Relaxed surfaces of P3Zr6Se6In2 (P63/m)

Miller indices refer to the conventional cell with roughly a = 6.5 Å, c = 21.8 Å. A slab's termination, or an adsorbate's site, needn't be the most stable one. Unless it was free, the lattice is the bulk crystal's, which may come from another functional.

A (0001) slab (4 In, 6 P, 12 Se and 12 Zr atoms), relaxed in r2SCAN with the first 18 atoms held:
34
Lattice="6.5407 0 0 -3.2704 5.6644 0 0 0 36.653" pbc="T T F"
In 0 0 6.606
Se -1.086 1.885 8.552
Se 2.181 3.781 8.552
Se -1.095 5.662 8.552
Zr 4.324 0.008 10.219
Zr 1.116 1.916 10.219
Zr 4.372 3.741 10.219
P 0 0 11.663
P 3.27 1.888 11.667
P 0 3.776 11.66
Zr -1.101 1.924 13.108
Zr 2.155 3.749 13.108
Zr -1.054 5.656 13.108
Se 4.371 -0.001 14.782
Se 1.084 1.879 14.782
Se -2.185 3.786 14.782
In 0 0 17.077
In 0 3.776 17.077
Se 1.074 1.887 19.359
Se -2.173 3.79 19.359
Se 1.099 5.651 19.359
Zr 2.205 0.04 21.036
Zr 5.404 1.889 21.036
Zr 2.203 3.735 21.036
P 0 0 22.48
P 3.27 1.888 22.471
P 0 3.776 22.48
Zr 4.323 0.063 23.926
Zr 1.163 1.89 23.926
Zr 4.325 3.712 23.926
Se -1.066 1.888 25.595
Se 2.169 3.797 25.595
Se -1.102 5.644 25.595
In 3.27 1.888 27.505

A (0001) slab with H added as an adsorbate (1 H, 4 In, 6 P, 12 Se and 12 Zr atoms), relaxed in r2SCAN with the first 18 atoms held:
35
Lattice="6.5407 0 0 -3.2704 5.6644 0 0 0 36.653" pbc="T T F"
In 3.27 1.888 6.627
Se -1.078 1.879 8.549
Se 2.182 3.791 8.549
Se -1.104 5.659 8.549
Zr 4.324 0.008 10.219
Zr 1.116 1.916 10.219
Zr 4.372 3.741 10.219
P 0 0 11.663
P 3.27 1.888 11.667
P 0 3.776 11.66
Zr -1.101 1.924 13.108
Zr 2.155 3.749 13.108
Zr -1.054 5.656 13.108
Se 4.371 -0.001 14.782
Se 1.084 1.879 14.782
Se -2.185 3.786 14.782
In 0 0 17.077
In 0 3.776 17.077
Se 1.065 1.88 19.38
Se -2.175 3.802 19.38
Se 1.11 5.647 19.38
Zr 2.258 0.052 21.053
Zr 5.366 1.93 21.053
Zr 2.186 3.682 21.053
P 0 0 22.505
P 3.27 1.888 22.472
P 0 3.776 22.501
Zr 4.294 0.071 23.895
Zr 1.185 1.91 23.895
Zr 4.332 3.683 23.895
Se -1.068 1.875 25.636
Se 2.18 3.802 25.636
Se -1.113 5.651 25.636
In 0 0 27.139
H 0 0 28.859

A (0001) slab with H added as an adsorbate (1 H, 4 In, 6 P, 12 Se and 12 Zr atoms), relaxed in r2SCAN with the first 18 atoms held:
35
Lattice="6.5407 0 0 -3.2704 5.6644 0 0 0 36.653" pbc="T T F"
In 0 0 6.606
Se -1.086 1.885 8.552
Se 2.181 3.781 8.552
Se -1.095 5.662 8.552
Zr 4.324 0.008 10.219
Zr 1.116 1.916 10.219
Zr 4.372 3.741 10.219
P 0 0 11.663
P 3.27 1.888 11.667
P 0 3.776 11.66
Zr -1.101 1.924 13.108
Zr 2.155 3.749 13.108
Zr -1.054 5.656 13.108
Se 4.371 -0.001 14.782
Se 1.084 1.879 14.782
Se -2.185 3.786 14.782
In 0 0 17.077
In 0 3.776 17.077
Se 1.066 1.888 19.337
Se -2.168 3.798 19.337
Se 1.103 5.643 19.337
Zr 2.216 0.06 21.017
Zr 5.38 1.889 21.017
Zr 2.215 3.715 21.017
P 3.27 1.888 22.418
P 0 0 22.461
P 0 3.776 22.461
Zr 4.305 0.095 23.843
Zr 1.2 1.888 23.843
Zr 4.306 3.681 23.843
Se -1.07 1.888 25.605
Se 2.17 3.794 25.605
Se -1.1 5.647 25.605
In 3.27 1.888 27.04
H 3.27 1.888 28.756

A (0001) slab (4 In, 6 P, 12 Se and 12 Zr atoms), relaxed in r2SCAN with the first 18 atoms held:
34
Lattice="6.5407 0 0 -3.2704 5.6644 0 0 0 36.653" pbc="T T F"
In 3.27 1.888 6.627
Se -1.078 1.879 8.549
Se 2.182 3.791 8.549
Se -1.104 5.659 8.549
Zr 4.324 0.008 10.219
Zr 1.116 1.916 10.219
Zr 4.372 3.741 10.219
P 0 0 11.663
P 3.27 1.888 11.667
P 0 3.776 11.66
Zr -1.101 1.924 13.108
Zr 2.155 3.749 13.108
Zr -1.054 5.656 13.108
Se 4.371 -0.001 14.782
Se 1.084 1.879 14.782
Se -2.185 3.786 14.782
In 0 0 17.077
In 0 3.776 17.077
Se 1.066 1.889 19.361
Se -2.168 3.797 19.361
Se 1.102 5.643 19.361
Zr 2.214 0.061 21.037
Zr 5.38 1.887 21.037
Zr 2.216 3.716 21.037
P 0 0 22.479
P 3.27 1.888 22.482
P 0 3.776 22.482
Zr 4.337 0.069 23.931
Zr 1.162 1.874 23.931
Zr 4.312 3.721 23.931
Se -1.07 1.9 25.597
Se 2.16 3.788 25.597
Se -1.09 5.642 25.597
In 0 0 27.546
